Relaxed point defects in Ca4Ta6O19 (I23)

Each is one defect in a periodic cell, named by the atoms that it adds and removes. Nearby atoms may have rearranged, and its site needn't be the most stable one. Unless it was free, the lattice is the bulk crystal's, which may come from another functional.

One interstitial N atom (Ca16NO76Ta24, charge +2, atomic moments summing to 0.8 μB), loosely relaxed in r2SCAN:
117
Lattice="-9.2573 -9.2573 0 -9.2573 0 -9.2573 0 -9.2573 -9.2573" pbc="T T T"
O -13.754 -13.947 -17.244
Ca -10.467 -10.464 -17.023
Ca -16.347 -16.414 -16.328
O -9.46 -11.887 -15.417
O -9.141 -6.529 -15.383
Ca -12.549 -15.14 -15.283
Ca -15.289 -12.566 -15.128
O -9.451 -9.318 -15.079
O -11.306 -7.656 -14.079
O -13.934 -13.945 -13.961
O -17.276 -13.756 -13.971
O -7.345 -10.886 -14.019
Ta -12.372 -9.326 -13.955
O -13.93 -17.271 -13.916
O -13.921 -10.549 -13.939
Ta -6.207 -9.327 -13.86
Ta -9.368 -7.721 -13.926
O -7.303 -7.694 -13.917
O -10.623 -13.814 -13.831
Ta -9.315 -10.825 -13.748
O -11.285 -10.919 -13.64
Ca -12.606 -12.673 -12.662
Ca -15.213 -15.24 -12.641
O -9.213 -9.25 -12.536
Ta -9.268 -4.591 -12.433
Ta -9.431 -13.903 -12.281
O -9.444 -6.568 -12.346
O -9.102 -11.922 -12.152
O -12.225 -9.05 -11.975
O -3.049 -9.118 -11.969
O -15.446 -9.453 -11.948
O -6.251 -9.41 -11.919
O -7.65 -4.826 -11.271
O -10.836 -4.394 -11.231
O -7.859 -14.191 -11.125
O -10.789 -13.738 -10.966
O -13.573 -11.261 -11.003
O -4.84 -7.308 -10.963
Ta -13.795 -9.254 -10.888
O -14.074 -7.305 -10.911
Ca -10.651 -17.17 -10.769
O -4.516 -11.279 -10.842
Ta -4.591 -9.336 -10.834
O -13.861 -13.896 -10.641
Ca -17.079 -10.481 -10.598
Ca -7.885 -10.41 -10.607
Ca -10.511 -7.938 -10.615
O -11.902 -15.628 -9.548
O -11.837 -6.233 -9.451
O -6.571 -3.021 -9.54
O -6.688 -12.377 -9.38
Ta -13.903 -12.301 -9.436
O -15.1 -9.54 -9.374
Ta -4.616 -6.282 -9.371
O -9.272 -18.383 -9.319
O -12.594 -9.174 -9.308
O -9.222 -9.216 -9.265
O -5.945 -9.229 -9.297
O -3.395 -9.229 -9.298
Ta -13.761 -6.239 -9.324
O -9.225 -5.878 -9.28
Ta -10.753 -4.556 -9.258
Ta -7.722 -4.61 -9.333
O -9.237 -3.294 -9.254
O -9.089 -16.127 -9.241
Ta -7.639 -13.978 -9.229
Ta -4.579 -12.398 -9.207
O -6.497 -15.463 -9.131
O -11.858 -12.066 -9.103
Ta -11.278 -13.872 -8.997
O -6.538 -6.117 -9.011
O -11.912 -2.967 -9.046
N -8.644 -17.259 -8.709
O -9.403 -13.357 -8.658
O -4.098 -4.651 -8.258
Ca -7.948 -7.881 -7.966
Ca -10.567 -10.374 -7.881
Ta -13.952 -9.405 -7.795
O -14.061 -11.375 -7.694
O -4.925 -11.243 -7.688
Ta -4.708 -9.267 -7.745
O -13.895 -7.358 -7.696
O -4.478 -7.282 -7.706
O -10.791 -4.778 -7.295
O -7.647 -4.36 -7.297
O -7.49 -14.002 -7.19
O -11.059 -14.299 -7.119
O -12.352 -9.484 -6.659
O -3.061 -9.487 -6.66
O -15.453 -9.249 -6.608
O -6.273 -9.017 -6.638
Ta -9.307 -13.798 -6.342
O -9.427 -11.865 -6.323
O -9.059 -6.564 -6.249
Ta -9.178 -4.566 -6.152
O -9.313 -9.25 -5.948
Ca -5.962 -3.229 -5.856
Ca -3.48 -6.065 -5.849
O -7.317 -10.809 -4.864
O -11.281 -7.663 -4.893
Ta -12.385 -9.252 -4.709
O -4.638 -7.999 -4.681
Ta -9.29 -7.71 -4.712
O -1.27 -4.472 -4.666
Ta -9.286 -10.813 -4.601
Ta -6.208 -9.22 -4.649
O -8.023 -4.608 -4.567
O -4.716 -4.628 -4.608
O -4.657 -1.335 -4.628
O -11.247 -10.852 -4.494
O -7.317 -7.639 -4.429
O -9.273 -9.254 -3.387
Ca -3.312 -3.333 -3.39
Ca -6.066 -5.867 -3.289
O -9.565 -6.61 -3.115
O -9.028 -11.862 -2.99
O -4.665 -4.648 -1.274

One interstitial N atom (Ca32NO152Ta48, atomic moments summing to 0.7 μB), loosely relaxed in r2SCAN:
233
Lattice="9.2573 9.2573 -9.2573 9.2573 9.2573 9.2573 9.2573 -9.2573 -9.2573" pbc="T T T"
O 18.736 2.663 -15.47
O 16.538 1.601 -14.103
O 13.883 -1.28 -13.883
Ta 15.429 -0.001 -13.89
O 13.884 1.276 -13.885
Ta 18.51 1.546 -13.874
O 13.889 4.626 -13.883
O 16.542 -1.601 -13.669
Ca 12.583 3.32 -12.58
Ca 21.841 3.328 -12.581
O 18.295 2.656 -12.279
Ta 18.517 4.632 -12.337
O 12.284 -0.22 -11.906
O 15.486 0.217 -11.913
O 20.118 4.409 -11.236
O 16.915 4.852 -11.236
O 14.112 -1.976 -10.86
O 13.671 1.973 -10.859
O 14.093 7.281 -10.854
Ta 13.888 -0.002 -10.804
O 23.372 7.293 -10.842
Ca 17.208 1.299 -10.564
Ca 10.622 7.819 -10.622
O 13.889 -4.623 -10.537
O 13.895 4.621 -10.536
O 11.915 -3.009 -9.48
O 15.871 3.023 -9.481
O 11.918 6.195 -9.47
O 21.166 6.229 -9.486
Ta 10.8 -4.601 -9.268
O 9.258 -3.307 -9.255
Ta 13.89 -3.074 -9.257
O 9.254 -0.002 -9.253
O 12.611 0 -9.257
O 15.17 0 -9.258
Ta 13.899 3.072 -9.258
O 9.266 3.312 -9.255
O 18.518 3.35 -9.265
Ta 16.972 4.627 -9.262
Ta 20.064 4.629 -9.261
O 18.516 5.908 -9.26
Ta 13.895 6.167 -9.256
Ta 23.138 6.176 -9.256
N 9.321 -9.136 -9.188
Ta 10.809 4.59 -9.242
O 9.271 5.868 -9.219
O 11.915 -6.201 -9.042
O 11.922 3.002 -9.028
O 21.164 3.025 -9.041
O 15.866 6.227 -9.043
Ca 17.208 -1.298 -7.957
O 13.896 4.621 -7.978
O 23.127 4.626 -7.973
Ca 17.213 7.948 -7.958
Ca 7.953 -1.297 -7.946
Ca 10.564 1.288 -7.946
Ca 7.911 7.826 -7.88
Ca 10.667 10.651 -7.86
O 13.672 -1.976 -7.654
Ta 13.89 0.001 -7.707
O 14.12 1.974 -7.655
O 13.672 7.28 -7.663
O 22.919 7.287 -7.662
Ta 13.908 9.255 -7.713
Ta 23.117 9.271 -7.707
O 7.666 -4.831 -7.283
O 10.857 -4.408 -7.285
O 7.667 4.399 -7.274
O 16.915 4.411 -7.288
O 10.872 4.823 -7.268
O 20.118 4.863 -7.29
O 15.486 -0.22 -6.603
O 12.288 0.216 -6.606
O 15.497 9.037 -6.602
O 24.729 9.03 -6.605
O 12.311 9.474 -6.596
O 21.519 9.484 -6.596
O 18.749 2.665 -6.26
Ta 9.261 -4.618 -6.173
O 9.041 -2.647 -6.224
O 9.484 2.641 -6.225
Ta 9.269 4.61 -6.166
Ta 18.518 4.638 -6.188
O 9.05 6.587 -6.201
O 18.294 6.612 -6.238
O 18.732 11.905 -6.239
Ca 5.941 -5.927 -5.935
Ca 12.586 -3.318 -5.932
O 9.258 -0.001 -5.904
Ca 5.934 3.318 -5.933
Ca 15.196 3.324 -5.934
Ca 12.585 5.933 -5.933
Ca 21.84 5.935 -5.935
O 9.255 9.256 -5.885
O 18.513 9.259 -5.911
O 16.554 1.599 -4.851
O 11.236 -1.599 -4.849
O 7.286 1.6 -4.842
O 11.238 7.658 -4.842
O 20.49 7.656 -4.848
O 16.54 10.861 -4.848
Ta 18.537 1.547 -4.67
O 7.982 -4.625 -4.628
O 10.542 -4.62 -4.626
O 13.89 -4.62 -4.623
Ta 9.263 -1.547 -4.624
O 4.634 -1.277 -4.633
O 13.891 -1.277 -4.628
Ta 6.181 0 -4.625
Ta 12.344 0.001 -4.628
Ta 15.435 0.009 -4.625
O 4.635 1.277 -4.627
O 13.884 1.289 -4.646
Ta 9.262 1.544 -4.62
O 4.63 4.628 -4.63
O 7.985 4.618 -4.623
O 10.543 4.62 -4.617
O 13.889 4.628 -4.626
O 17.239 4.64 -4.64
O 19.798 4.644 -4.64
Ta 9.264 7.713 -4.61
Ta 18.515 7.712 -4.634
O 13.894 7.979 -4.627
Ta 12.346 9.256 -4.621
Ta 15.44 9.261 -4.621
Ta 21.591 9.258 -4.624
O 13.892 10.538 -4.619
Ta 18.517 10.805 -4.635
O 19.8 13.863 -4.637
O 7.286 -1.601 -4.405
O 16.554 -1.58 -4.4
O 11.234 1.598 -4.406
O 16.539 7.657 -4.407
O 11.234 10.856 -4.419
O 20.489 10.859 -4.401
O 18.517 9.259 -3.353
Ca 5.932 -3.32 -3.324
Ca 15.2 -3.31 -3.316
O 9.262 -0.001 -3.343
Ca 12.578 3.322 -3.325
Ca 21.835 3.327 -3.327
Ca 5.934 5.932 -3.323
Ca 15.189 5.939 -3.322
O 9.263 9.26 -3.329
O 18.317 2.668 -3.071
Ta 9.259 4.622 -3.073
Ta 18.52 4.64 -3.094
Ta 18.52 13.879 -3.091
O 9.481 -2.651 -3.023
O 9.041 2.648 -3.018
O 9.481 6.601 -3.017
O 18.732 6.611 -3.032
O 18.292 11.908 -3.032
O 3.031 -0.227 -2.661
O 12.282 -0.218 -2.655
O 6.23 0.217 -2.65
O 15.449 0.252 -2.665
O 12.288 9.042 -2.649
O 15.492 9.479 -2.648
O 10.861 4.407 -1.972
O 20.12 4.43 -1.984
O 7.657 4.848 -1.975
O 16.915 4.841 -1.983
O 20.112 13.667 -1.969
O 16.934 14.114 -1.968
O 4.407 1.979 -1.603
O 13.653 1.991 -1.59
O 14.101 7.288 -1.604
O 13.662 11.237 -1.6
Ta 4.626 0.005 -1.547
Ta 13.875 0.012 -1.534
Ta 13.889 9.264 -1.543
Ca 17.162 1.445 -1.375
Ca 10.564 -1.299 -1.304
Ca 7.949 1.301 -1.303
O 13.874 4.639 -1.271
Ca 10.563 7.957 -1.305
Ca 19.814 7.959 -1.308
Ca 17.215 10.558 -1.305
O 13.886 13.887 -1.279
O 17.763 -0.623 -0.727
O 6.605 3.029 -0.223
O 15.846 3.068 -0.201
O 11.901 6.242 -0.216
O 15.86 12.279 -0.222
O 3.365 0.013 0.001
O 5.922 0 -0.002
O 9.249 -0.004 -0.003
O 12.566 0.009 0.007
O 15.112 0.048 0.014
Ta 4.634 3.089 -0.004
Ta 13.876 3.093 0.015
O 9.257 3.353 -0.003
O 18.511 3.398 -0.024
Ta 7.709 4.63 0.001
Ta 10.803 4.636 0.002
Ta 16.967 4.666 0.001
O 9.254 5.911 0.002
Ta 13.875 6.187 -0.002
O 9.255 9.256 -0.009
O 12.609 9.263 0.001
O 15.168 9.264 0.001
Ta 13.882 12.342 0.002
Ta 16.978 13.865 0.002
O 11.903 3.037 0.231
O 6.608 6.232 0.22
O 15.855 6.254 0.218
O 15.853 15.447 0.24
Ca 10.557 1.304 1.295
O 4.636 4.634 1.277
O 13.88 4.647 1.286
Ca 10.567 10.555 1.291
O 4.84 1.979 1.599
O 14.085 1.992 1.621
O 13.663 7.289 1.602
Ta 13.892 9.262 1.55
O 14.106 11.238 1.601
O 7.655 4.401 1.974
O 10.856 4.853 1.975
O 12.29 9.481 2.648
O 15.491 9.042 2.654
O 9.03 6.598 3.014
Ta 9.258 4.624 3.076
Ca 5.935 3.327 3.327
Ca 12.587 5.927 3.315
O 9.265 9.262 3.296
O 11.247 7.651 4.383
O 7.979 4.628 4.624
Ta 9.268 7.719 4.601
Ta 12.342 9.259 4.62
O 11.255 10.877 4.816
O 9.325 9.267 5.844
O 9.501 6.592 6.188
